Relaxed crystal structures

NaLiMnS2 (P3m1), relaxed in r2SCAN+rVV10:
{"group": "P3m1", "cell": {"a": 4.002, "c": 6.706}, "sites": [["Na", "1a", 0, 0, 0], ["S", "1b", "1/3", "2/3", 0.244], ["Mn", "1b", "1/3", "2/3", 0.5977], ["S", "1c", "2/3", "1/3", 0.7143], ["Li", "1c", "2/3", "1/3", 0.3257]]}

Li2Mn2PN (P4mm), relaxed in r2SCAN+rVV10:
{"group": "P4mm", "cell": {"a": 3.736, "c": 5.563}, "sites": [["Mn", "2c", 0.5, 0, 0], ["N", "1a", 0, 0, 0.1877], ["Li", "2c", 0.5, 0, 0.4461], ["P", "1b", 0.5, 0.5, 0.733]]}

Li3MgMn2N3 (Imm2), relaxed in r2SCAN+rVV10:
{"group": "Imm2", "cell": {"a": 3.549, "b": 3.465, "c": 15.006}, "sites": [["Mn", "2b", 0, 0.5, -0.0169], ["Mn", "2b", 0.5, 0, 0], ["N", "2a", 0, 0, 0.0649], ["Li", "2b", 0, 0.5, 0.1529], ["Li", "2b", 0.5, 0, 0.1697], ["N", "2a", 0.5, 0.5, 0.2462], ["Mg", "2b", 0, 0.5, 0.3182], ["Li", "2b", 0.5, 0, 0.3158], ["N", "2a", 0, 0, 0.4107]]}

NaLiMn2N2 (P4mm), relaxed in r2SCAN+rVV10:
{"group": "P4mm", "cell": {"a": 3.576, "c": 5.443}, "sites": [["Mn", "2c", 0.5, 0, 0], ["N", "1a", 0, 0, 0.1879], ["N", "1b", 0.5, 0.5, 0.786], ["Na", "1a", 0, 0, 0.602], ["Li", "1b", 0.5, 0.5, 0.3974]]}

Li2Mn2AlP3 (Imm2), relaxed in r2SCAN+rVV10:
{"group": "Imm2", "cell": {"a": 3.922, "b": 4.025, "c": 17.435}, "sites": [["Mn", "2b", 0, 0.5, -0.003], ["Mn", "2b", 0.5, 0, -0.0018], ["P", "2a", 0, 0, 0.0763], ["Li", "2b", 0, 0.5, 0.1653], ["Li", "2b", 0.5, 0, 0.1786], ["P", "2a", 0.5, 0.5, 0.257], ["Al", "2b", 0, 0.5, 0.3296], ["P", "2a", 0, 0, 0.4162]]}

Li3Mn2ZnP3 (Imm2), relaxed in r2SCAN+rVV10:
{"group": "Imm2", "cell": {"a": 4.016, "b": 4.098, "c": 17.527}, "sites": [["Mn", "2b", 0, 0.5, -0.0003], ["Mn", "2b", 0.5, 0, -0.002], ["P", "2a", 0, 0, 0.0759], ["Li", "2b", 0, 0.5, 0.1668], ["Li", "2b", 0.5, 0, 0.1713], ["P", "2a", 0.5, 0.5, 0.2546], ["Zn", "2b", 0, 0.5, 0.3261], ["Li", "2b", 0.5, 0, 0.3308], ["P", "2a", 0, 0, 0.4202]]}

Li3Mn2BeP3 (Imm2), relaxed in r2SCAN+rVV10:
{"group": "Imm2", "cell": {"a": 3.874, "b": 4.078, "c": 17.289}, "sites": [["Mn", "2b", 0, 0.5, -0.0003], ["Mn", "2b", 0.5, 0, -0.0073], ["P", "2a", 0, 0, 0.0759], ["Li", "2b", 0, 0.5, 0.1681], ["Li", "2b", 0.5, 0, 0.1727], ["P", "2a", 0.5, 0.5, 0.2607], ["Be", "2b", 0, 0.5, 0.3236], ["Li", "2b", 0.5, 0, 0.3311], ["P", "2a", 0, 0, 0.4152]]}

Li3Mn2BeP3 (Cm), relaxed in r2SCAN+rVV10:
{"group": "Cm", "cell": {"a": 18.566, "b": 3.844, "c": 4.155, "beta": 108.27}, "sites": [["Mn", "2a", 0, 0, 0.5], ["Mn", "2a", 0.4893, 0, 0.986], ["P", "2a", 0.0725, 0, 0.1012], ["Li", "2a", 0.1604, 0, 0.7234], ["Li", "2a", 0.6694, 0, 0.2409], ["P", "2a", 0.7541, 0, 0.86], ["Be", "2a", 0.3081, 0, 0.0105], ["Li", "2a", 0.8378, 0, 0.4897], ["P", "2a", 0.4182, 0, 0.3855]]}

Li3Mn2BeP3 (Cm), relaxed in r2SCAN:
{"group": "Cm", "cell": {"a": 18.636, "b": 3.855, "c": 4.172, "beta": 108.38}, "sites": [["Mn", "2a", 0, 0, 0.5], ["Mn", "2a", 0.4893, 0, 0.986], ["P", "2a", 0.0724, 0, 0.1015], ["Li", "2a", 0.1605, 0, 0.7247], ["Li", "2a", 0.6695, 0, 0.2421], ["P", "2a", 0.7543, 0, 0.8619], ["Be", "2a", 0.3082, 0, 0.0127], ["Li", "2a", 0.8378, 0, 0.4904], ["P", "2a", 0.4184, 0, 0.3851]]}
